Relaxed point defects in TeS4Cd5 (I-4)

Each is one defect in a periodic cell, named by the atoms that it adds and removes. Nearby atoms may have rearranged, and its site needn't be the most stable one. Unless it was free, the lattice is the bulk crystal's, which may come from another functional.

Cd in place of one S atom (Cd26S19Te5, charge +1, atomic moments summing to 0.4 μB), relaxed in r2SCAN+rVV10:
50
Lattice="0 9.4469 -5.9807 9.4469 0 -5.9807 -4.7234 -4.7234 -8.9711" pbc="T T T"
S 1.83 3.831 -18.006
Cd 3.603 2.74 -16.594
Cd -0.004 4.651 -16.476
S 2.74 0.986 -14.965
Te 4.819 4.687 -15.025
S -0.982 2.896 -14.929
Cd 4.618 0.325 -13.452
Cd 0.897 1.968 -13.511
Cd 2.684 -3.592 -13.277
Cd -2.767 3.694 -13.322
Cd 6.743 3.74 -13.257
Cd 2.861 5.642 -13.333
S 3.831 -1.692 -12.043
S -3.906 1.849 -11.996
S 1.824 3.776 -11.971
S 3.803 7.583 -12.016
S -1.858 5.566 -11.883
S 7.637 5.68 -11.934
Te 9.369 9.438 -11.92
Te -0.172 0.007 -11.788
S 5.675 1.934 -11.848
Cd 5.716 -2.65 -10.643
Cd 5.752 6.754 -10.634
Cd 3.666 2.785 -10.544
Cd 2.02 -0.995 -10.356
Cd 0.062 4.745 -10.422
Cd 7.466 1.014 -10.288
Cd -2.152 1.389 -10.297
S 1.138 -3.012 -9.075
S 6.564 -0.937 -8.969
S 2.92 0.926 -8.983
S 0.958 6.604 -8.966
Cd -2.78 -1.019 -8.91
S 8.595 2.856 -8.917
S -0.871 2.969 -8.87
Te 4.759 4.771 -8.95
Cd -0.735 -2.41 -7.576
Cd 1.068 1.934 -7.606
Cd -1.034 7.408 -7.637
Cd 4.744 0.01 -7.466
Cd 6.75 3.673 -7.344
Cd 2.716 5.747 -7.333
Te -0.113 -0.094 -6.092
S 5.643 1.867 -5.972
S 1.826 3.77 -6.013
Cd 3.704 2.792 -4.645
Cd 1.982 -1.065 -4.472
Cd 0.009 4.666 -4.502
S 2.977 0.856 -3.139
Cd 1.063 1.657 -1.802

Cd in place of one S atom (Cd26S19Te5, charge +3, atomic moments summing to 0.5 μB), relaxed in r2SCAN+rVV10:
50
Lattice="0 9.4469 -5.9807 9.4469 0 -5.9807 -4.7234 -4.7234 -8.9711" pbc="T T T"
S 1.809 3.773 -17.952
Cd 3.676 2.742 -16.631
Cd -0.016 4.645 -16.439
Cd 5.738 6.751 -16.382
S 2.849 0.947 -15.024
S -0.96 2.867 -14.935
Te 4.745 4.651 -14.946
Cd 0.997 1.982 -13.612
Cd 2.54 -3.677 -13.255
Cd -2.731 3.603 -13.333
Cd 6.755 3.761 -13.276
Cd 2.799 5.683 -13.289
Cd 4.382 0.306 -13.231
S 3.854 -1.846 -11.979
Te 0.037 -0.088 -11.956
S -3.83 1.789 -11.961
S 1.783 3.776 -11.988
S 3.796 7.602 -12.005
S 5.66 1.927 -11.917
S -1.919 5.634 -11.945
S 7.642 5.708 -11.941
Cd -1.787 1.435 -10.62
Cd 3.666 2.827 -10.59
Cd 5.736 6.747 -10.643
Cd 0.075 4.767 -10.42
Cd 7.388 1.047 -10.311
Cd 1.998 -1.011 -10.228
S 1.036 -2.987 -9.016
S 2.963 0.944 -9.026
S 8.477 2.927 -8.976
Te 4.747 4.773 -8.977
S 0.977 6.629 -8.989
S 6.592 -0.879 -8.917
S -0.896 2.966 -8.918
Cd -3.555 -2.378 -7.764
Cd 1.108 1.993 -7.702
Cd -1.048 7.315 -7.716
Cd 4.717 0.015 -7.45
Cd -0.585 -2.161 -7.373
Cd 2.733 5.742 -7.359
Cd 6.677 3.681 -7.336
S 1.811 3.789 -6.052
Te -0.02 0.097 -5.987
S 5.626 1.859 -5.977
Te 9.369 0.001 -5.94
Cd 3.637 2.747 -4.709
Cd 0.025 4.686 -4.538
Cd 2.051 -1.015 -4.424
S 2.973 0.921 -3.054
Cd 0.855 1.598 -2.057

Cd in place of one S atom (Cd26S19Te5, charge -1, atomic moments summing to 0.5 μB), relaxed in r2SCAN+rVV10:
50
Lattice="0 9.4469 -5.9807 9.4469 0 -5.9807 -4.7234 -4.7234 -8.9711" pbc="T T T"
S 1.824 3.875 -18.012
Cd 3.553 2.724 -16.595
Cd -0.021 4.645 -16.441
Te 4.906 4.669 -15.061
S 2.635 1.032 -14.918
S -1.014 2.887 -14.883
Cd 4.856 0.473 -13.786
Cd 0.793 1.888 -13.385
Cd 2.922 5.568 -13.354
Cd 2.739 -3.537 -13.288
Cd -2.814 3.688 -13.265
Cd 6.787 3.721 -13.194
S 3.869 -1.566 -12.161
S 1.827 3.758 -11.957
S 3.816 7.541 -12.028
S -3.901 1.83 -11.938
S -1.823 5.56 -11.882
S 7.64 5.655 -11.867
Te 9.31 9.318 -11.933
S 5.62 1.94 -11.83
Te -0.346 0.047 -11.592
Cd 5.685 -2.623 -10.741
Cd 5.748 6.763 -10.597
Cd 2.006 -0.989 -10.461
Cd 3.647 2.765 -10.497
Cd 0.038 4.694 -10.406
Cd 7.455 0.992 -10.339
Cd -2.574 1.34 -9.808
S 1.269 -3.053 -9.112
Cd -2.775 -1.253 -8.966
S 6.534 -0.962 -8.987
S 2.892 0.891 -8.958
S 8.541 2.785 -8.921
Te 4.738 4.774 -8.908
S 0.951 6.553 -8.941
S -0.848 2.943 -8.833
Cd -0.767 -2.472 -7.759
Cd -1.085 7.336 -7.656
Cd 4.744 0.01 -7.451
Cd 1.037 1.868 -7.533
Cd 6.781 3.683 -7.311
Cd 2.685 5.719 -7.268
Te -0.112 -0.191 -6.068
S 5.615 1.886 -5.94
S 1.832 3.721 -5.95
Cd 1.96 -1.125 -4.486
Cd 3.72 2.802 -4.499
Cd 0.02 4.631 -4.418
S 2.96 0.759 -3.141
Cd 1.077 1.643 -1.739

Cd in place of one Te atom (Cd26S20Te4, charge -2), relaxed in r2SCAN+rVV10:
50
Lattice="0 9.4469 -5.9807 9.4469 0 -5.9807 -4.7234 -4.7234 -8.9711" pbc="T T T"
S 1.699 3.654 -17.816
Cd 3.607 2.567 -16.536
Cd -0.149 4.69 -16.376
Te 4.708 4.693 -15.023
S 2.708 0.9 -14.87
S -1.294 3.09 -14.759
Cd 0.761 2.08 -13.645
Cd 4.633 -0.028 -13.454
Cd 2.711 5.739 -13.362
Cd 6.716 3.698 -13.318
Cd 3.271 -4.21 -13.072
Cd -3.417 4.133 -12.979
S 7.652 5.677 -12.072
S 3.655 -1.872 -11.993
S 5.605 1.83 -11.986
S 1.829 3.763 -12.023
S 3.826 7.573 -11.999
Te -0.057 0.008 -11.949
S -3.833 1.824 -11.928
S -1.79 5.757 -11.888
Cd -3.556 -2.779 -10.789
Cd 5.666 -2.661 -10.678
Cd 3.673 2.725 -10.601
Cd 5.802 6.669 -10.648
Cd 0.046 4.728 -10.476
Cd 7.448 1.092 -10.359
Cd 1.969 -1.009 -10.307
Cd -2.048 1.054 -10.281
S 6.448 -0.874 -9.115
S 8.562 2.967 -9.061
S 0.881 -2.883 -8.963
S -2.986 -0.905 -9.011
S -0.909 2.916 -8.966
S 0.972 6.556 -9.001
S 2.902 0.935 -8.94
Te 4.727 4.708 -8.915
Cd -1.125 -1.973 -7.674
Cd -1.076 7.592 -7.721
Cd 1.054 2.064 -7.598
Cd 4.789 0.04 -7.43
Cd 6.794 3.593 -7.33
Cd 2.734 5.887 -7.278
Te 0.004 0.013 -6.019
S 1.986 3.8 -5.988
S 6.044 1.637 -5.909
Cd 4.015 2.698 -4.81
Cd 0.06 4.77 -4.597
Cd 2.035 -1.035 -4.381
S 3.073 0.963 -3.223
Cd 0.064 0.068 -0.368

Cd in place of one Te atom (Cd26S20Te4, charge -4), loosely relaxed in r2SCAN+rVV10:
50
Lattice="0 9.4469 -5.9807 9.4469 0 -5.9807 -4.7234 -4.7234 -8.9711" pbc="T T T"
Cd 4.733 4.708 -20.454
S 1.802 3.894 -17.927
Cd 3.676 2.737 -16.676
Cd -0.059 4.682 -16.421
S 2.968 0.883 -15.012
Te 4.743 4.695 -14.953
S -0.78 2.804 -14.871
Cd 1.157 1.881 -13.572
Cd 4.795 -0.095 -13.494
Cd 2.726 -3.469 -13.431
Cd -2.767 3.474 -13.313
Cd 2.727 5.72 -13.328
Cd 6.858 3.919 -13.225
S 7.801 6.05 -12.188
S 5.662 1.897 -12.101
S 1.859 3.75 -11.974
S 3.846 7.621 -12.045
Te -0.073 0.024 -11.866
S -1.815 5.542 -11.869
S 3.719 -1.66 -11.79
S -3.743 1.641 -11.735
Cd 5.723 -2.735 -10.666
Cd 5.92 6.882 -10.713
Cd 3.765 2.729 -10.634
Cd 7.364 1.037 -10.423
Cd 0.021 4.649 -10.407
Cd 1.921 -0.971 -10.185
Cd -2.117 0.728 -10.007
S 8.445 2.952 -9.158
S 6.561 -0.933 -9.052
Te 4.813 4.823 -9.086
S 1.065 6.521 -9.055
S -3.095 -1.408 -9.039
S 0.888 -2.909 -8.908
S 2.866 1.037 -8.936
S -0.99 2.818 -8.939
Cd -0.581 8.097 -7.793
Cd -1.17 -2.156 -7.597
Cd 0.983 2.052 -7.564
Cd 4.783 0.045 -7.543
Cd 6.756 3.66 -7.394
Cd 2.796 5.792 -7.346
Te -0.021 -0.073 -6.029
S 5.466 1.957 -6.029
S 1.779 3.879 -5.993
Cd 3.578 2.774 -4.579
Cd -0.09 4.909 -4.55
Cd 2.094 -1.024 -4.404
S 2.869 0.933 -2.999
Cd 0.541 1.364 -1.803

Cd in place of one Te atom (Cd26S20Te4, charge +1, atomic moments summing to 0.4 μB), relaxed in r2SCAN+rVV10:
50
Lattice="0 9.4469 -5.9807 9.4469 0 -5.9807 -4.7234 -4.7234 -8.9711" pbc="T T T"
S 1.836 3.727 -17.958
Cd 3.728 2.742 -16.572
Cd 0.012 4.733 -16.455
S 2.879 0.965 -14.967
S -0.981 2.9 -14.989
Te 4.742 4.735 -14.935
Cd 1.012 2.026 -13.618
Cd 4.702 0.023 -13.471
Cd 8.277 7.352 -13.528
Cd 6.721 3.625 -13.305
Cd 2.71 5.751 -13.31
Cd 2.486 -3.659 -13.18
Cd -2.504 3.654 -13.168
S 3.792 -1.881 -12.023
Te -0.007 0.001 -11.999
S -3.809 1.868 -12.023
S 1.792 3.809 -11.969
S -1.831 5.725 -11.994
S 3.776 7.611 -11.951
S 5.636 1.803 -11.926
S 7.595 5.55 -11.907
Cd -3.539 -2.662 -10.571
Cd 5.734 -2.717 -10.61
Cd 3.67 2.734 -10.633
Cd 5.719 6.677 -10.637
Cd 2.008 -1.026 -10.354
Cd -1.988 1.094 -10.357
Cd 0.01 4.8 -10.44
Cd 7.456 1.037 -10.316
S 0.947 -2.888 -8.989
S 6.554 -0.933 -8.986
S -2.871 -0.83 -8.976
S 2.891 0.923 -9.013
S -0.925 2.936 -8.989
Te 4.704 4.709 -8.958
S 8.581 2.829 -8.893
S 0.877 6.638 -8.896
Cd -1.006 -1.951 -7.677
Cd 1.021 1.985 -7.667
Cd 4.693 -0.038 -7.505
Cd 6.763 3.731 -7.358
Cd 2.676 5.719 -7.346
Te 0.001 0.016 -5.988
S 5.71 1.809 -6.048
S 1.833 3.752 -6.005
Cd 3.731 2.715 -4.696
Cd 0.025 4.646 -4.471
Cd 1.99 -1.023 -4.346
S 2.936 0.937 -3.035
Cd 0.002 0.001 -0.084

Cd in place of one Te atom (Cd26S20Te4, charge -1, atomic moments summing to 0.5 μB), relaxed in r2SCAN+rVV10:
50
Lattice="0 9.4469 -5.9807 9.4469 0 -5.9807 -4.7234 -4.7234 -8.9711" pbc="T T T"
S 1.723 3.678 -17.84
Cd 3.597 2.573 -16.522
Cd -0.123 4.678 -16.376
Te 4.705 4.702 -15.014
S 2.704 0.906 -14.859
S -1.307 3.091 -14.775
Cd 0.75 2.096 -13.64
Cd 4.65 -0.007 -13.472
Cd 2.71 5.747 -13.353
Cd 6.721 3.734 -13.326
Cd 3.29 -4.128 -13.018
Cd -3.465 4.095 -12.946
S 7.671 5.727 -12.076
S 3.707 -1.819 -11.953
Te -0.04 0.009 -11.952
S 5.624 1.849 -12.005
S 1.829 3.765 -12.022
S 3.828 7.58 -11.991
S -3.844 1.799 -11.899
S -1.819 5.741 -11.916
Cd -3.642 -2.74 -10.878
Cd 5.697 -2.65 -10.636
Cd 3.68 2.722 -10.616
Cd 5.794 6.669 -10.637
Cd 0.013 4.694 -10.506
Cd 7.443 1.081 -10.375
Cd 1.972 -0.998 -10.294
Cd -2.042 1.01 -10.278
S 6.489 -0.866 -9.063
S 8.502 2.994 -9.087
S 0.89 -2.886 -8.97
S -2.999 -0.974 -9.027
S -0.927 2.895 -8.967
S 1.009 6.509 -9.036
S 2.918 0.944 -8.939
Te 4.732 4.701 -8.921
Cd -1.006 7.521 -7.823
Cd -1.104 -1.977 -7.675
Cd 1.055 2.062 -7.61
Cd 4.781 0.05 -7.412
Cd 6.768 3.603 -7.302
Cd 2.755 5.864 -7.272
Te 0.004 0.009 -6.025
S 1.986 3.786 -5.983
S 6.044 1.639 -5.879
Cd 4 2.68 -4.768
Cd 0.069 4.781 -4.606
Cd 2.032 -1.034 -4.388
S 3.031 0.953 -3.173
Cd 0.035 0.064 -0.379

Cd in place of one Te atom (Cd26S20Te4, charge -3, atomic moments summing to 0.5 μB), relaxed in r2SCAN+rVV10:
50
Lattice="0 9.4469 -5.9807 9.4469 0 -5.9807 -4.7234 -4.7234 -8.9711" pbc="T T T"
Cd 4.777 4.754 -20.532
S 1.742 3.772 -17.832
Cd 3.698 2.711 -16.622
Cd -0.101 4.681 -16.358
S 2.928 0.895 -14.969
Te 4.745 4.714 -14.951
S -0.878 2.827 -14.819
Cd 1.096 1.918 -13.56
Cd 4.771 -0.103 -13.492
Cd 2.673 -3.741 -13.323
Cd 6.865 3.915 -13.253
Cd 2.716 5.716 -13.326
Cd -2.716 3.694 -13.185
S 7.814 6.029 -12.18
S 5.651 1.903 -12.121
S 1.848 3.763 -11.953
S 3.856 7.601 -12.042
S 3.683 -1.773 -11.889
Te -0.072 0.018 -11.867
S -3.738 1.732 -11.816
S -1.74 5.653 -11.795
Cd 5.692 -2.728 -10.679
Cd 5.915 6.827 -10.714
Cd 3.758 2.717 -10.636
Cd 7.368 1.093 -10.438
Cd 0.064 4.668 -10.339
Cd 1.949 -1.003 -10.238
Cd -2.147 0.755 -10.086
S -3.104 -1.373 -9.064
S 6.483 -0.877 -9.11
S 8.486 2.955 -9.122
Te 4.786 4.794 -9.066
S 2.866 1.003 -8.961
S -0.988 2.8 -8.951
S 1.022 6.574 -8.973
S 0.89 -2.899 -8.912
Cd -0.737 8.161 -7.838
Cd -1.168 -2.1 -7.625
Cd 0.99 2.02 -7.58
Cd 4.754 0.056 -7.516
Cd 6.766 3.68 -7.389
Cd 2.785 5.791 -7.327
Te -0.019 -0.063 -6.012
S 5.59 1.909 -6.01
S 1.808 3.842 -6.005
Cd 3.666 2.783 -4.638
Cd -0.052 4.881 -4.559
Cd 2.097 -1.065 -4.407
S 2.956 0.915 -3.08
Cd 0.674 1.332 -1.911

One interstitial Cd atom (Cd51S40Te10, charge +2), relaxed in r2SCAN+rVV10:
101
Lattice="-9.4469 -9.4469 -5.9807 -14.1703 4.7234 -2.9904 9.4469 0 -11.9614" pbc="T T T"
S -3.75 -7.608 -17.956
S -7.629 -5.623 -17.978
S -11.262 -3.772 -17.971
Cd -3.523 -2.478 -16.796
Cd -5.718 -6.655 -16.746
Cd -13.099 -2.699 -16.612
Cd -9.452 -4.706 -16.468
Cd -1.975 -8.415 -16.321
Cd -7.434 -1.017 -16.313
S -0.889 -6.555 -14.985
S -10.458 -6.506 -14.979
Te -14.194 -4.691 -14.993
Te -4.64 -4.566 -15.032
S -8.522 -2.879 -14.965
S -12.33 -0.914 -14.971
S -6.532 0.931 -14.983
Te -4.716 4.694 -14.956
S 0.966 -2.879 -14.934
S -2.849 -0.919 -14.943
Cd -8.665 -7.54 -13.613
Cd -10.479 -1.98 -13.62
Cd -0.968 -1.967 -13.599
Cd -8.396 1.973 -13.638
Cd 1.057 2.003 -13.621
Cd -4.711 0.022 -13.481
Cd -5.644 -6.597 -13.445
Cd -12.23 -5.724 -13.308
Cd -2.548 -5.686 -13.323
Cd 2.752 -3.679 -13.306
Cd -6.77 -3.548 -13.303
Cd -2.703 3.705 -13.305
Cd -16.093 -3.708 -13.236
S -3.803 -7.621 -11.987
S -7.568 -5.696 -11.986
S -17.071 -5.647 -11.979
S -11.254 -3.789 -11.998
S -1.78 -3.744 -11.95
Te -9.428 0.001 -11.965
S -3.781 1.837 -11.973
S -7.573 3.771 -12.02
S -15.084 -1.804 -11.948
S -5.629 -1.79 -11.94
S 3.817 -1.811 -11.948
Te 0.016 0.042 -11.936
Cd -15.2 -6.722 -10.629
Cd -13.116 -2.727 -10.632
Cd -3.662 -2.687 -10.631
Cd -5.733 2.703 -10.628
Cd 0.044 -4.708 -10.453
Cd -18.854 -4.74 -10.414
Cd -9.495 -4.686 -10.432
Cd 1.992 -1.095 -10.366
Cd -5.724 -6.742 -10.332
Cd -16.856 -1.03 -10.29
Cd -7.425 -0.996 -10.306
Cd -11.441 0.985 -10.312
Cd -2.034 1.032 -10.327
S -10.349 -6.56 -8.981
Te -14.156 -4.723 -8.99
S -17.942 -2.88 -8.96
S -8.46 -2.899 -8.987
S -12.329 -0.961 -8.977
S -2.881 -0.922 -8.976
S -6.53 0.95 -8.973
S 2.893 0.986 -8.976
S -6.569 -8.579 -8.898
Te -4.67 -4.661 -8.93
S 0.955 -2.882 -8.934
S -10.384 2.833 -8.923
Cd -10.424 -1.995 -7.671
Cd -8.434 -7.447 -7.581
Cd -19.905 -1.984 -7.635
Cd -1.039 -2.015 -7.634
Cd -8.39 1.972 -7.599
Cd 4.776 -0.223 -7.495
Cd -14.155 0.015 -7.499
Cd -4.71 0.001 -7.468
Cd -12.143 -5.743 -7.363
Cd -16.147 -3.675 -7.35
Cd -6.711 -3.674 -7.301
Cd -12.152 3.661 -7.297
S -7.596 -5.648 -6.001
S -11.216 -3.795 -6.028
S -1.817 -3.783 -5.983
S -15.091 -1.816 -5.984
S -5.643 -1.815 -5.964
Te -9.434 -0.021 -5.972
S -13.219 1.803 -5.958
S -3.786 1.842 -5.976
Te -0.019 -0.058 -5.925
Cd -15.196 2.715 -4.664
Cd -3.683 -2.713 -4.64
Cd -9.394 -4.693 -4.488
Cd -7.418 -1.017 -4.327
Cd -2.028 1.04 -4.328
Cd -11.415 1.05 -4.33
Te -4.709 -4.712 -2.997
S -2.891 -0.929 -3
S -6.533 0.95 -3.004
S -10.363 2.889 -2.96
Cd -4.712 0.007 -1.511
